Relaxed surfaces of Ta (P2/m)

Miller indices refer to the conventional cell with roughly a = 16.3 Å, b = 4.7 Å, c = 2.9 Å, beta = 90.1°. A slab's termination, or an adsorbate's site, needn't be the most stable one. Unless it was free, the lattice is the bulk crystal's, which may come from another functional.

A (130) slab (Ta84), relaxed in r2SCAN with the first 32 atoms held:
84
Lattice="2.8645 0 0 -0.3259 49.1858 0 0 0 25.5743" pbc="T T F"
Ta -0.109 16.689 10.795
Ta 0.309 39.922 10.924
Ta 1.836 13.989 11.051
Ta -0.243 37.162 11.186
Ta 0.779 11.284 11.309
Ta 1.686 34.508 11.439
Ta 1.378 8.565 11.567
Ta 0.744 31.807 11.695
Ta 1.976 5.845 11.825
Ta -0.192 29.153 11.948
Ta 0.92 3.14 12.083
Ta 2.121 26.393 12.21
Ta 0 0.44 12.339
Ta 0.418 23.673 12.468
Ta 1.619 46.927 12.596
Ta -0.134 20.914 12.731
Ta 0.562 44.221 12.853
Ta 1.794 18.26 12.983
Ta 1.161 41.502 13.111
Ta 0.853 15.558 13.24
Ta 1.759 38.782 13.37
Ta -0.083 12.904 13.492
Ta 0.702 36.077 13.627
Ta 2.229 10.144 13.754
Ta -0.217 33.378 13.883
Ta 0.526 7.425 14.013
Ta 1.728 30.678 14.14
Ta -0.026 4.665 14.275
Ta 0.671 27.973 14.397
Ta 1.903 2.011 14.527
Ta 1.269 25.253 14.655
Ta 0.636 48.496 14.784
Ta 0.99 2.529 7.618
Ta 2.847 0 7.803
Ta 2.038 25.87 7.768
Ta 0.438 23.326 7.977
Ta 1.687 46.516 8.063
Ta -0.036 20.461 8.193
Ta 0.601 43.84 8.31
Ta 1.796 17.839 8.455
Ta 1.183 41.087 8.61
Ta 0.856 15.113 8.717
Ta 1.755 38.326 8.848
Ta 2.746 12.473 8.949
Ta 0.677 35.635 9.093
Ta 2.17 9.694 9.235
Ta 2.637 32.961 9.36
Ta 0.597 7.047 9.463
Ta 2.834 4.226 9.62
Ta 1.778 30.273 9.564
Ta 0.544 27.546 9.716
Ta 1.918 1.568 9.942
Ta 1.232 24.841 10.084
Ta 1.888 22.093 10.248
Ta 0.655 48.054 10.166
Ta -0.238 45.417 10.408
Ta 0.836 19.383 10.551
Ta 2.058 42.672 10.649
Ta 1.881 22.541 14.961
Ta -0.268 45.857 15.03
Ta 0.826 19.83 15.161
Ta 1.992 43.123 15.314
Ta -0.113 17.144 15.419
Ta 0.195 40.368 15.516
Ta 1.79 14.444 15.625
Ta -0.235 37.547 15.854
Ta 0.822 11.729 15.953
Ta 1.604 34.897 15.991
Ta 1.47 8.954 16.103
Ta 0.764 32.203 16.218
Ta 1.999 6.236 16.353
Ta 2.621 29.581 16.493
Ta 0.9 3.55 16.627
Ta 2.064 26.787 16.737
Ta 0.002 0.875 16.881
Ta 0.468 24.158 17.006
Ta 1.653 47.392 17.137
Ta -0.041 21.332 17.291
Ta 0.572 44.707 17.377
Ta 1.769 18.704 17.504
Ta 1.058 41.927 17.621
Ta 0.86 15.985 17.753
Ta 1.789 39.356 17.778
Ta 2.63 13.439 17.936

A (310) slab (Ta72), relaxed in r2SCAN:
72
Lattice="2.8645 0 0 -0.2173 42.9553 0 0 0 25.5203" pbc="T T F"
Ta 0.664 3.184 7.736
Ta 0.749 38.99 7.681
Ta 1.501 10.223 7.75
Ta 0.717 34.313 8.436
Ta -0.185 41.44 8.437
Ta 1.751 5.63 8.456
Ta 0.49 12.712 8.515
Ta 2.623 27.208 8.47
Ta 0.01 20.01 8.566
Ta 1.871 1.086 9.219
Ta 0.873 29.671 9.165
Ta 2.475 36.884 9.167
Ta 0.156 8.206 9.257
Ta 2.611 15.27 9.317
Ta 1.937 22.46 9.302
Ta 0.97 25.111 10.014
Ta 2.167 32.306 9.96
Ta 1.737 17.95 10.086
Ta 2.666 3.682 10.201
Ta 2.402 10.79 10.226
Ta 1.659 39.439 10.161
Ta 1.768 27.733 10.916
Ta 1.529 34.884 10.906
Ta 0.776 41.988 11.002
Ta 0.806 6.152 11.095
Ta 1.545 13.319 11.059
Ta 0.939 20.494 11.054
Ta 0.724 15.909 11.828
Ta 0.068 23.047 11.827
Ta -0.088 30.228 11.792
Ta 0.303 1.583 11.945
Ta 0.665 37.369 11.873
Ta 1.708 8.711 11.968
Ta 2.259 25.637 12.669
Ta 0.826 32.786 12.667
Ta 2.756 18.453 12.76
Ta 2.647 39.931 12.76
Ta 1.821 4.12 12.853
Ta 0.388 11.269 12.851
Ta 0.939 28.195 13.552
Ta 2.344 35.323 13.576
Ta 1.765 42.492 13.648
Ta 2.735 6.677 13.728
Ta 2.579 13.859 13.693
Ta 1.923 20.997 13.692
Ta 1.842 30.754 14.426
Ta 1.708 16.412 14.466
Ta 1.102 23.587 14.461
Ta 1.654 37.873 14.518
Ta 1.118 2.022 14.614
Ta 0.879 9.173 14.604
Ta 0.246 26.116 15.294
Ta -0.018 33.224 15.319
Ta 0.91 18.956 15.434
Ta 0.77 40.422 15.359
Ta 1.677 11.795 15.506
Ta 0.481 4.6 15.56
Ta 0.71 14.446 16.219
Ta 0.036 21.635 16.203
Ta 2.491 28.7 16.263
Ta 0.776 35.82 16.302
Ta 0.172 0.022 16.354
Ta 1.775 7.235 16.356
Ta 2.637 16.896 16.954
Ta 2.157 24.194 17.005
Ta 1.93 2.593 17.084
Ta 0.024 9.698 17.05
Ta 0.897 31.276 17.065
Ta 2.615 38.421 17.083
Ta 1.146 26.683 17.77
Ta 1.984 33.722 17.785
Ta 1.681 40.871 17.839

A (30-1) slab (Ta60), relaxed in r2SCAN with the first 22 atoms held:
60
Lattice="4.6534 0 0 0 18.4966 0 0 0 27.1616" pbc="T T F"
Ta 0 2.695 11.372
Ta 0 11.944 11.372
Ta 2.327 4.345 11.582
Ta 0 6.003 11.812
Ta 2.327 7.605 12.029
Ta 0 9.251 12.129
Ta 2.327 14.096 12.505
Ta 2.327 11.139 12.766
Ta 0 15.983 13.142
Ta 2.327 17.63 13.242
Ta 0 0.735 13.459
Ta 2.327 2.393 13.689
Ta 0 4.043 13.899
Ta 0 13.291 13.899
Ta 2.327 5.693 14.11
Ta 0 7.351 14.34
Ta 2.327 8.952 14.557
Ta 0 10.599 14.656
Ta 2.327 15.443 15.033
Ta 2.327 12.487 15.293
Ta 0 17.331 15.67
Ta 2.327 0.481 15.769
Ta 2.327 11.524 7.587
Ta 2.327 8.738 7.962
Ta 0 13.27 8.18
Ta 2.327 14.955 8.284
Ta 0 16.526 8.5
Ta 2.327 18.177 8.747
Ta 0 1.351 8.948
Ta 0 10.544 8.852
Ta 2.327 3.003 9.134
Ta 0 4.636 9.33
Ta 2.327 6.234 9.475
Ta 0 7.834 9.624
Ta 2.327 12.771 9.957
Ta 2.327 9.851 10.305
Ta 0 14.635 10.589
Ta 2.327 16.275 10.725
Ta 0 17.896 10.935
Ta 2.327 1.062 11.162
Ta 0 2.071 15.999
Ta 2.327 3.73 16.22
Ta 0 5.361 16.41
Ta 0 14.662 16.456
Ta 2.327 7.007 16.646
Ta 0 8.672 16.857
Ta 2.327 10.283 17.037
Ta 0 11.942 17.118
Ta 2.327 16.837 17.585
Ta 2.327 13.934 17.926
Ta 0 0.148 18.079
Ta 2.327 1.783 18.229
Ta 0 3.411 18.424
Ta 2.327 5.084 18.654
Ta 0 6.694 18.821
Ta 0 15.871 18.916
Ta 2.327 8.388 19.034
Ta 0 10.038 19.282
Ta 0 13.172 19.434
Ta 2.327 11.52 19.472
